Relaxed crystal structures

CrTa11N12 (C2), relaxed in r2SCAN:
{"group": "C2", "cell": {"a": 8.183, "b": 10.169, "c": 6.509, "beta": 109.45}, "sites": [["Cr", "2a", 0, 0, 0], ["Ta", "2a", 0, 0.4855, 0], ["Ta", "4c", 0.082, 0.7364, 0.8366], ["Ta", "4c", 0.0837, 0.2339, 0.8328], ["Ta", "4c", 0.1655, 0.9861, 0.6682], ["Ta", "4c", 0.1705, 0.4843, 0.6707], ["Ta", "4c", 0.25, 0.2345, 0.4995], ["N", "2b", 0, 0.3189, 0.5], ["N", "2b", 0, 0.8187, 0.5], ["N", "4c", 0.0827, 0.0687, 0.3337], ["N", "4c", 0.083, 0.5676, 0.3344], ["N", "4c", 0.1678, 0.3188, 0.166], ["N", "4c", 0.1707, 0.8135, 0.1705], ["N", "4c", 0.2496, 0.0692, 0.9994]]}

CrTa11N12 (R32), no spin, relaxed in r2SCAN:
{"group": "R32", "cell": {"a": 10.123, "c": 8.578}, "sites": [["Cr", "3a", 0, 0, 0], ["Ta", "6c", 0, 0, 0.3298], ["Ta", "9d", 0.5002, 0, 0], ["Ta", "18f", 0.0024, 0.5004, 0.6663], ["N", "9e", 0.1657, 0, 0.5], ["N", "9e", 0.6661, 0, 0.5], ["N", "18f", 0.0005, 0.1666, 0.8349]]}

CrTa11N12 (R32), relaxed in PBEsol:
{"group": "R32", "cell": {"a": 10.08, "c": 8.536}, "sites": [["Cr", "3a", 0, 0, 0], ["Ta", "6c", 0, 0, 0.33], ["Ta", "9d", 0.5002, 0, 0], ["Ta", "18f", 0.0024, 0.5005, 0.6663], ["N", "9e", 0.1658, 0, 0.5], ["N", "9e", 0.6664, 0, 0.5], ["N", "18f", 0.0005, 0.1661, 0.8351]]}

AlTa11N12 (R32), relaxed in r2SCAN:
{"group": "R32", "cell": {"a": 10.148, "c": 8.614}, "sites": [["Al", "3a", 0, 0, 0], ["Ta", "6c", 0, 0, 0.3318], ["Ta", "9d", 0.4991, 0, 0], ["Ta", "18f", 0.001, 0.5001, 0.6661], ["N", "9e", 0.1665, 0, 0.5], ["N", "9e", 0.6662, 0, 0.5], ["N", "18f", 0.0002, 0.1659, 0.8317]]}

RuTa11N12 (R32), relaxed in r2SCAN:
{"group": "R32", "cell": {"a": 10.178, "c": 8.625}, "sites": [["Ru", "3a", 0, 0, 0], ["Ta", "6c", 0, 0, 0.3299], ["Ta", "9d", 0.5002, 0, 0], ["Ta", "18f", 0.0026, 0.4991, 0.6668], ["N", "9e", 0.1652, 0, 0.5], ["N", "9e", 0.6652, 0, 0.5], ["N", "18f", 0.0004, 0.1742, 0.8266]]}

PdTa11N12 (R32), no spin, relaxed in r2SCAN:
{"group": "R32", "cell": {"a": 10.213, "c": 8.621}, "sites": [["Pd", "3a", 0, 0, 0], ["Ta", "6c", 0, 0, 0.3275], ["Ta", "9d", 0.5003, 0, 0], ["Ta", "18f", 0.003, 0.498, 0.6668], ["N", "9e", 0.1643, 0, 0.5], ["N", "9e", 0.6641, 0, 0.5], ["N", "18f", 0.0002, 0.1788, 0.8223]]}

Ta11VN12 (R32), relaxed in r2SCAN:
{"group": "R32", "cell": {"a": 10.128, "c": 8.597}, "sites": [["Ta", "6c", 0, 0, 0.3303], ["Ta", "9d", 0.5001, 0, 0], ["Ta", "18f", 0.002, 0.5003, 0.6665], ["V", "3a", 0, 0, 0], ["N", "9e", 0.1661, 0, 0.5], ["N", "9e", 0.6662, 0, 0.5], ["N", "18f", 0.0002, 0.1662, 0.8348]]}

Ta11VN12 (R32), relaxed in LDA:
{"group": "R32", "cell": {"a": 10.023, "c": 8.499}, "sites": [["Ta", "6c", 0, 0, 0.3304], ["Ta", "9d", 0.5, 0, 0], ["Ta", "18f", 0.002, 0.5005, 0.6664], ["V", "3a", 0, 0, 0], ["N", "9e", 0.1662, 0, 0.5], ["N", "9e", 0.6664, 0, 0.5], ["N", "18f", 0.0003, 0.1655, 0.8352]]}

AlTa11N12 (R32), relaxed in LDA:
{"group": "R32", "cell": {"a": 10.042, "c": 8.52}, "sites": [["Al", "3a", 0, 0, 0], ["Ta", "6c", 0, 0, 0.332], ["Ta", "9d", 0.4988, 0, 0], ["Ta", "18f", 0.0016, 0.5005, 0.6661], ["N", "9e", 0.1665, 0, 0.5], ["N", "9e", 0.6664, 0, 0.5], ["N", "18f", 0.0002, 0.1659, 0.831]]}

Ta11NbN12 (R32), relaxed in r2SCAN:
{"group": "R32", "cell": {"a": 10.176, "c": 8.651}, "sites": [["Ta", "6c", 0, 0, 0.333], ["Ta", "9d", 0.5001, 0, 0], ["Ta", "18f", 0.0001, 0.4997, 0.6667], ["Nb", "3a", 0, 0, 0], ["N", "9e", 0.1665, 0, 0.5], ["N", "9e", 0.6665, 0, 0.5], ["N", "18f", 0, 0.1679, 0.8326]]}

RhTa11N12 (C2), relaxed in r2SCAN:
{"group": "C2", "cell": {"a": 8.22, "b": 10.196, "c": 6.552, "beta": 109.63}, "sites": [["Rh", "2a", 0, 0, 0], ["Ta", "2a", 0, 0.5136, 0], ["Ta", "4c", 0.0813, 0.7641, 0.837], ["Ta", "4c", 0.0837, 0.2601, 0.8323], ["Ta", "4c", 0.1651, 0.0174, 0.6699], ["Ta", "4c", 0.1718, 0.5148, 0.6712], ["Ta", "4c", 0.25, 0.2648, 0.5002], ["N", "2b", 0, 0.35, 0.5], ["N", "2b", 0, 0.8497, 0.5], ["N", "4c", 0.0824, 0.5968, 0.3351], ["N", "4c", 0.0882, 0.103, 0.3544], ["N", "4c", 0.1671, 0.3464, 0.1648], ["N", "4c", 0.1749, 0.8384, 0.1737], ["N", "4c", 0.236, 0.6031, 0.0001]]}

CaTa11N12 (R32), relaxed in r2SCAN:
{"group": "R32", "cell": {"a": 10.264, "c": 8.654}, "sites": [["Ca", "3a", 0, 0, 0], ["Ta", "6c", 0, 0, 0.3327], ["Ta", "9d", 0.4991, 0, 0], ["Ta", "18f", 0.0033, 0.4994, 0.3334], ["N", "9e", 0.1663, 0, 0.5], ["N", "9e", 0.6664, 0, 0.5], ["N", "18f", 0.0004, 0.1735, 0.174]]}

PtTa11N12 (R32), relaxed in r2SCAN:
{"group": "R32", "cell": {"a": 10.219, "c": 8.643}, "sites": [["Pt", "3a", 0, 0, 0], ["Ta", "6c", 0, 0, 0.3278], ["Ta", "9d", 0.5006, 0, 0], ["Ta", "18f", 0.0038, 0.4984, 0.6671], ["N", "9e", 0.1642, 0, 0.5], ["N", "9e", 0.6641, 0, 0.5], ["N", "18f", 0.0004, 0.1804, 0.8199]]}

AuTa11N12 (R32), relaxed in r2SCAN:
{"group": "R32", "cell": {"a": 10.249, "c": 8.65}, "sites": [["Au", "3a", 0, 0, 0], ["Ta", "6c", 0, 0, 0.3281], ["Ta", "9d", 0.5009, 0, 0], ["Ta", "18f", 0.0028, 0.4985, 0.6672], ["N", "9e", 0.1635, 0, 0.5], ["N", "9e", 0.6638, 0, 0.5], ["N", "18f", 0.0003, 0.1816, 0.181]]}
